Relaxed structures: I4/mmm In(101) on Fm-3m Co2FeSi(100)

5 cells of In(101) on 3 of Co2FeSi(100), with [10-1] along [001]; the film is strained by +1.4% and −3.1% in the plane and +1.7% along its normal. The learned potential PET-MAD placed the film on the substrate, for up to three pairs of terminations. DFT then relaxed up to 6 Å on each side of the interface, with the rest of the substrate held and the rest of the film rigid, and the same atoms of each slab alone.

The interface (Co30Fe15In25Si15), relaxed in r2SCAN+rVV10:
85
Lattice="3.9508 3.9508 0 -7.9016 3.9508 0 0 0 40.32" pbc="T T F"
Si 0 0 7.41
Fe -1.975 1.975 7.41
Fe 1.975 1.975 7.41
Si -3.951 3.951 7.41
Si 0 3.951 7.41
Fe -1.975 5.926 7.41
Co -3.951 1.975 8.807
Co 0 1.975 8.807
Co -5.926 3.951 8.807
Co -1.975 3.951 8.807
Co 1.975 3.951 8.807
Co -3.951 5.926 8.807
Fe 0 0 10.204
Si -1.975 1.975 10.204
Si 1.975 1.975 10.204
Fe -3.951 3.951 10.204
Fe 0 3.951 10.204
Si -1.975 5.926 10.204
Co -3.951 1.975 11.601
Co 0 1.975 11.601
Co -5.926 3.951 11.601
Co -1.975 3.951 11.601
Co 1.975 3.951 11.601
Co -3.951 5.926 11.601
Si 0 0 12.998
Fe -1.975 1.975 12.998
Fe 1.975 1.975 12.998
Si -3.951 3.951 12.998
Si 0 3.951 12.998
Fe -1.975 5.926 12.998
Co -3.951 1.975 14.394
Co 0 1.975 14.394
Co -5.926 3.951 14.394
Co -1.975 3.951 14.394
Co 1.975 3.951 14.394
Co -3.951 5.926 14.394
Fe 0 0 15.807
Si -1.973 1.974 15.819
Si 1.975 1.975 15.821
Fe 0.001 3.949 15.811
Fe -3.952 3.952 15.811
Si -1.977 5.927 15.819
Co -3.95 1.975 17.154
Co 0.004 1.975 17.167
Co 1.976 3.947 17.167
Co -5.927 3.953 17.167
Co -1.975 3.95 17.156
Co -3.954 5.926 17.167
Si 0 0 18.592
Fe -1.974 1.975 18.601
Fe 1.975 1.975 18.647
Si 0.004 3.945 18.624
Si -3.956 3.957 18.621
Fe -1.975 5.924 18.603
Co -3.949 1.977 19.848
Co -0.015 1.955 19.888
Co -5.944 3.933 19.886
Co -1.978 3.949 19.854
Co 1.994 3.966 19.886
Co -3.935 5.946 19.888
In -2.158 2.153 21.715
In -1.786 5.738 21.716
In -7.899 3.95 21.755
In 0.609 3.337 21.972
In -4.543 4.541 21.964
In -2.227 2.39 24.679
In -7.745 3.966 24.696
In -1.435 5.548 24.668
In 0.946 3.177 24.838
In -4.594 4.771 24.845
In -0.465 1.866 27.437
In -5.996 3.447 27.437
In -2.836 4.237 27.437
In 0.325 5.027 27.437
In -5.206 6.607 27.437
In -4.136 2.925 30.104
In -0.975 3.715 30.104
In 2.185 4.505 30.104
In -6.506 5.296 30.104
In -3.346 6.086 30.104
In -2.291 2.402 32.826
In 0.869 3.192 32.826
In -7.822 3.983 32.826
In -4.662 4.773 32.826
In -1.501 5.563 32.826

The strained slab of I4/mmm In(101) alone (In25), relaxed in r2SCAN+rVV10:
25
Lattice="3.9508 3.9508 0 -7.9016 3.9508 0 0 0 24" pbc="T T F"
In 1.419 1.515 6.541
In -4.112 3.095 6.541
In -0.951 3.885 6.541
In 2.209 4.675 6.541
In -3.322 6.256 6.541
In 0.041 0.103 9.252
In -2.329 2.474 9.252
In 0.831 3.264 9.253
In -4.7 4.844 9.253
In -1.539 5.634 9.253
In -0.461 1.961 11.992
In 2.7 2.751 11.992
In -5.992 3.541 11.992
In -2.831 4.331 11.992
In 0.329 5.121 11.992
In 1.4 1.439 14.659
In -4.131 3.02 14.659
In -0.971 3.81 14.659
In 2.19 4.6 14.659
In -3.341 6.18 14.659
In 0.084 0.126 17.38
In -2.287 2.497 17.38
In 0.874 3.287 17.38
In -4.657 4.867 17.38
In -1.497 5.657 17.38

The interface (Co30Fe15In25Si15), relaxed in r2SCAN+rVV10:
85
Lattice="3.9508 3.9508 0 -7.9016 3.9508 0 0 0 40.32" pbc="T T F"
Co -3.951 1.975 7.27
Co 0 1.975 7.27
Co -5.926 3.951 7.27
Co -1.975 3.951 7.27
Co 1.975 3.951 7.27
Co -3.951 5.926 7.27
Fe 0 0 8.667
Si -1.975 1.975 8.667
Si 1.975 1.975 8.667
Fe -3.951 3.951 8.667
Fe 0 3.951 8.667
Si -1.975 5.926 8.667
Co -3.951 1.975 10.064
Co 0 1.975 10.064
Co -5.926 3.951 10.064
Co -1.975 3.951 10.064
Co 1.975 3.951 10.064
Co -3.951 5.926 10.064
Si 0 0 11.46
Fe -1.975 1.975 11.46
Fe 1.975 1.975 11.46
Si -3.951 3.951 11.46
Si 0 3.951 11.46
Fe -1.975 5.926 11.46
Co -3.951 1.975 12.857
Co 0 1.975 12.857
Co -5.926 3.951 12.857
Co -1.975 3.951 12.857
Co 1.975 3.951 12.857
Co -3.951 5.926 12.857
Fe 0 0 14.254
Si -1.975 1.975 14.254
Si 1.975 1.975 14.254
Fe -3.951 3.951 14.254
Fe 0 3.951 14.254
Si -1.975 5.926 14.254
Co -0.002 1.977 15.645
Co -5.926 3.952 15.643
Co -1.973 3.95 15.644
Co 1.977 3.953 15.644
Co -3.952 5.925 15.644
Co 0 5.925 15.645
Fe -1.975 1.979 17.04
Fe 1.97 1.979 17.036
Fe -1.978 5.924 17.035
Si 0 0.001 17.064
Si -3.949 3.945 17.062
Si 0.006 3.957 17.068
Co -3.949 1.978 18.423
Co 0.004 1.981 18.429
Co -5.923 3.939 18.411
Co -1.97 3.956 18.427
Co 1.983 3.964 18.423
Co -3.966 5.917 18.415
Si -1.961 2 19.744
Si 1.968 1.971 19.729
Si -1.994 5.915 19.732
Fe -3.964 3.957 19.979
Fe 0.021 3.961 19.988
Fe -3.927 7.884 19.956
In -4.037 2.043 22.032
In 2.189 3.694 22.075
In -6.307 4.418 22.162
In -3.276 5.333 22.25
In -0.897 2.819 22.303
In -3.968 2.157 25.059
In 2.349 3.721 25.079
In -6.308 4.53 25.136
In -0.826 2.944 25.236
In -3.164 5.336 25.2
In -2.243 1.662 27.857
In 0.918 2.452 27.857
In -4.613 4.033 27.857
In -1.453 4.823 27.857
In -3.823 7.193 27.857
In -0.382 1.141 30.524
In -2.753 3.511 30.524
In 0.408 4.301 30.524
In -5.123 5.882 30.524
In -1.963 6.672 30.524
In -4.069 2.198 33.245
In -0.908 2.989 33.245
In 2.252 3.779 33.245
In -6.439 4.569 33.245
In -3.279 5.359 33.245
